Relaxed structures: Si0.8125Ge0.1875/Si0.28125Ge0.71875 on Si(001)

Each layer is strained to the substrate's lattice, and an alloy is one quasirandom cell.

A superlattice of the two layers (Ge42Si54), relaxed in r2SCAN:
96
Lattice="7.682 0 0 0 7.682 0 0 0 33.5557" pbc="T T T"
Si 3.807 0.004 0.701
Si 3.856 3.837 0.677
Si 7.669 3.861 0.665
Si 0.033 7.663 0.671
Si 5.763 3.859 2.031
Ge 5.766 7.662 2.041
Ge 1.92 3.842 2.065
Si 1.915 7.68 2.076
Si 5.762 5.736 3.437
Si 1.918 1.899 3.457
Ge 5.764 1.948 3.455
Si 1.921 5.782 3.457
Si 0.024 1.921 4.832
Si 3.817 1.921 4.835
Si 3.848 5.761 4.807
Si 7.676 5.76 4.8
Si 0.002 3.849 6.17
Si 3.84 3.848 6.182
Si 3.847 7.674 6.181
Si 7.677 7.673 6.168
Si 5.77 0 7.541
Si 5.77 3.842 7.541
Si 1.914 3.87 7.523
Si 1.914 7.654 7.523
Ge 1.895 1.925 8.899
Si 5.787 1.918 8.9
Si 1.896 5.758 8.898
Si 5.786 5.765 8.899
Ge 3.869 1.924 10.312
Si 7.657 1.922 10.308
Si 0.003 5.762 10.28
Ge 3.838 5.76 10.281
Si 3.865 3.852 11.7
Si 7.658 3.85 11.653
Si 0.022 7.675 11.651
Si 3.817 7.674 11.689
Ge 5.766 7.651 13.04
Si 1.914 0.001 13.051
Ge 1.909 3.841 13.061
Si 5.773 3.872 13.051
Si 1.917 1.891 14.444
Ge 5.764 1.94 14.447
Si 1.915 5.792 14.439
Si 5.767 5.745 14.459
Si 0.024 1.888 15.817
Si 3.815 1.934 15.818
Si 3.832 5.748 15.797
Si 0.008 5.795 15.805
Si 0.005 0 17.207
Ge 0.013 3.841 17.163
Si 3.826 3.847 17.166
Ge 3.837 7.676 17.212
Si 1.893 0.015 18.601
Ge 1.944 3.824 18.61
Ge 5.736 3.846 18.577
Si 5.79 7.678 18.578
Si 1.919 1.893 19.993
Ge 5.761 1.889 19.997
Ge 1.893 5.79 20.022
Ge 5.789 5.794 20.019
Ge 0.029 1.911 21.427
Ge 3.81 1.903 21.427
Si 0.003 5.771 21.445
Ge 3.839 5.776 21.445
Ge 0.004 3.869 22.849
Ge 3.838 3.841 22.875
Ge 0.029 7.654 22.885
Ge 3.81 7.68 22.908
Ge 1.911 3.854 24.323
Ge 5.771 3.851 24.319
Si 1.919 7.667 24.322
Ge 5.762 7.672 24.318
Ge 1.916 1.888 25.725
Ge 5.766 1.916 25.75
Ge 1.92 5.793 25.777
Ge 5.762 5.767 25.803
Ge 0.006 1.878 27.193
Ge 3.835 1.934 27.191
Si 0.01 5.798 27.195
Si 3.83 5.751 27.195
Ge 0.009 3.864 28.565
Si 3.831 3.868 28.571
Si 0.006 7.656 28.62
Ge 3.836 7.654 28.626
Si 1.894 0.012 30.017
Ge 1.943 3.827 30.007
Ge 5.738 3.855 29.984
Si 5.79 7.668 29.988
Si 1.921 1.901 31.398
Ge 5.76 1.891 31.394
Ge 1.894 5.782 31.432
Ge 5.789 5.792 31.438
Ge 0.027 1.919 32.832
Ge 3.814 1.906 32.834
Si 0.007 5.764 32.863
Ge 3.836 5.774 32.863
